Relaxed crystal structures

Li2ICl (P-4m2), relaxed in r2SCAN+rVV10:
{"group": "P-4m2", "cell": {"a": 4.253, "c": 5.644}, "sites": [["Li", "2g", 0, 0.5, 0.1995], ["Cl", "1a", 0, 0, 0], ["I", "1c", 0.5, 0.5, 0.5]]}

Li2ICl (P-4m2), relaxed in r2SCAN:
{"group": "P-4m2", "cell": {"a": 4.27, "c": 5.737}, "sites": [["Li", "2g", 0, 0.5, 0.2015], ["Cl", "1a", 0, 0, 0], ["I", "1c", 0.5, 0.5, 0.5]]}

Li5BiI2 (P63/mmc), relaxed in r2SCAN+rVV10:
{"group": "P6_3/mmc", "cell": {"a": 4.671, "c": 22.682}, "sites": [["Bi", "2c", "1/3", "2/3", 0.25], ["Li", "2b", 0, 0, 0.25], ["Li", "4f", "1/3", "2/3", 0.6926], ["Li", "4f", "1/3", "2/3", 0.387], ["I", "4f", "1/3", "2/3", 0.5755]]}

KLi4BiI2 (R3m), relaxed in r2SCAN+rVV10:
{"group": "R3m", "cell": {"a": 4.75, "c": 37.466}, "sites": [["I", "3a", 0, 0, 0], ["I", "3a", 0, 0, 0.2204], ["Bi", "3a", 0, 0, 0.7802], ["K", "3a", 0, 0, 0.6176], ["Li", "3a", 0, 0, 0.4449], ["Li", "3a", 0, 0, 0.0709], ["Li", "3a", 0, 0, 0.1432], ["Li", "3a", 0, 0, 0.8552]]}

Li5BiI2 (P3m1), relaxed in r2SCAN+rVV10:
{"group": "P3m1", "cell": {"a": 4.675, "c": 10.933}, "sites": [["I", "1a", 0, 0, 0], ["Li", "1b", "1/3", "2/3", 0.0658], ["Li", "1a", 0, 0, 0.2934], ["Li", "1c", "2/3", "1/3", 0.2024], ["Bi", "1b", "1/3", "2/3", 0.332], ["Li", "1c", "2/3", "1/3", 0.4431], ["Li", "1b", "1/3", "2/3", 0.608], ["I", "1c", "2/3", "1/3", 0.6883]]}

LiI (P63/mmc), relaxed in r2SCAN+rVV10:
{"group": "P6_3/mmc", "cell": {"a": 4.128, "c": 7.736}, "sites": [["I", "2a", 0, 0, 0], ["Li", "2c", "1/3", "2/3", 0.25]]}

Li3I2Cl (I-4m2), relaxed in r2SCAN+rVV10:
{"group": "I-4m2", "cell": {"a": 4.381, "c": 17.171}, "sites": [["Cl", "2a", 0, 0, 0], ["Li", "4f", 0, 0.5, 0.0591], ["Li", "2d", 0, 0.5, 0.75], ["I", "4e", 0, 0, 0.3452]]}

CsLi4I3Cl2 (P-4m2), relaxed in r2SCAN+rVV10:
{"group": "P-4m2", "cell": {"a": 4.646, "c": 13.079}, "sites": [["Cs", "1a", 0, 0, 0], ["I", "2f", 0.5, 0.5, 0.1621], ["I", "1c", 0.5, 0.5, 0.5], ["Cl", "2e", 0, 0, 0.3292], ["Li", "2g", 0, 0.5, 0.3769], ["Li", "2g", 0, 0.5, 0.7148]]}

Li5BiI2 (R3m), relaxed in r2SCAN+rVV10:
{"group": "R3m", "cell": {"a": 4.651, "c": 35.157}, "sites": [["I", "3a", 0, 0, 0], ["I", "3a", 0, 0, 0.233], ["Bi", "3a", 0, 0, 0.7869], ["Li", "3a", 0, 0, 0.4534], ["Li", "3a", 0, 0, 0.0784], ["Li", "3a", 0, 0, 0.1539], ["Li", "3a", 0, 0, 0.87], ["Li", "3a", 0, 0, 0.3132]]}

Li5BiI2 (P63mc), relaxed in r2SCAN+rVV10:
{"group": "P6_3mc", "cell": {"a": 4.66, "c": 23.303}, "sites": [["I", "2b", "1/3", "2/3", 0], ["I", "2b", "1/3", "2/3", 0.3503], ["Bi", "2b", "1/3", "2/3", 0.6805], ["Li", "2a", 0, 0, 0.1799], ["Li", "2b", "1/3", "2/3", 0.1178], ["Li", "2b", "1/3", "2/3", 0.2314], ["Li", "2b", "1/3", "2/3", 0.8059], ["Li", "2b", "1/3", "2/3", 0.4722]]}

Li11Bi2I5 (R3m), relaxed in r2SCAN+rVV10:
{"group": "R3m", "cell": {"a": 4.647, "c": 80.688}, "sites": [["I", "3a", 0, 0, 0], ["I", "3a", 0, 0, 0.1013], ["I", "3a", 0, 0, 0.4781], ["I", "3a", 0, 0, 0.5793], ["I", "3a", 0, 0, 0.2899], ["Bi", "3a", 0, 0, 0.3855], ["Bi", "3a", 0, 0, 0.1969], ["Li", "3a", 0, 0, 0.7186], ["Li", "3a", 0, 0, 0.034], ["Li", "3a", 0, 0, 0.0668], ["Li", "3a", 0, 0, 0.4217], ["Li", "3a", 0, 0, 0.1363], ["Li", "3a", 0, 0, 0.8633], ["Li", "3a", 0, 0, 0.512], ["Li", "3a", 0, 0, 0.5449], ["Li", "3a", 0, 0, 0.2331], ["Li", "3a", 0, 0, 0.6142], ["Li", "3a", 0, 0, 0.3248]]}

Li11Bi2I5 (R3m), relaxed in r2SCAN:
{"group": "R3m", "cell": {"a": 4.673, "c": 81.618}, "sites": [["I", "3a", 0, 0, 0], ["I", "3a", 0, 0, 0.1009], ["I", "3a", 0, 0, 0.478], ["I", "3a", 0, 0, 0.5789], ["I", "3a", 0, 0, 0.2897], ["Bi", "3a", 0, 0, 0.3855], ["Bi", "3a", 0, 0, 0.1968], ["Li", "3a", 0, 0, 0.7186], ["Li", "3a", 0, 0, 0.0339], ["Li", "3a", 0, 0, 0.0666], ["Li", "3a", 0, 0, 0.4213], ["Li", "3a", 0, 0, 0.1358], ["Li", "3a", 0, 0, 0.8633], ["Li", "3a", 0, 0, 0.5119], ["Li", "3a", 0, 0, 0.5446], ["Li", "3a", 0, 0, 0.2326], ["Li", "3a", 0, 0, 0.6137], ["Li", "3a", 0, 0, 0.3244]]}

Li11Bi2I5 (R3m), relaxed in r2SCAN+rVV10:
{"group": "R3m", "cell": {"a": 4.665, "c": 79.077}, "sites": [["I", "3a", 0, 0, 0], ["I", "3a", 0, 0, 0.4897], ["I", "3a", 0, 0, 0.2006], ["I", "3a", 0, 0, 0.5781], ["I", "3a", 0, 0, 0.2893], ["Bi", "3a", 0, 0, 0.3855], ["Bi", "3a", 0, 0, 0.107], ["Li", "3a", 0, 0, 0.0348], ["Li", "3a", 0, 0, 0.7198], ["Li", "3a", 0, 0, 0.0692], ["Li", "3a", 0, 0, 0.4207], ["Li", "3a", 0, 0, 0.7701], ["Li", "3a", 0, 0, 0.4545], ["Li", "3a", 0, 0, 0.1436], ["Li", "3a", 0, 0, 0.5255], ["Li", "3a", 0, 0, 0.2361], ["Li", "3a", 0, 0, 0.6136], ["Li", "3a", 0, 0, 0.3251]]}

Li11Bi2I5 (R3m), relaxed in r2SCAN+rVV10:
{"group": "R3m", "cell": {"a": 4.706, "c": 76.614}, "sites": [["I", "3a", 0, 0, 0], ["I", "3a", 0, 0, 0.4912], ["I", "3a", 0, 0, 0.202], ["I", "3a", 0, 0, 0.5784], ["I", "3a", 0, 0, 0.2887], ["Bi", "3a", 0, 0, 0.3842], ["Bi", "3a", 0, 0, 0.1072], ["Li", "3a", 0, 0, 0.3441], ["Li", "3a", 0, 0, 0.0348], ["Li", "3a", 0, 0, 0.7191], ["Li", "3a", 0, 0, 0.0698], ["Li", "3a", 0, 0, 0.4216], ["Li", "3a", 0, 0, 0.7723], ["Li", "3a", 0, 0, 0.4565], ["Li", "3a", 0, 0, 0.148], ["Li", "3a", 0, 0, 0.5378], ["Li", "3a", 0, 0, 0.2507], ["Li", "3a", 0, 0, 0.6156]]}
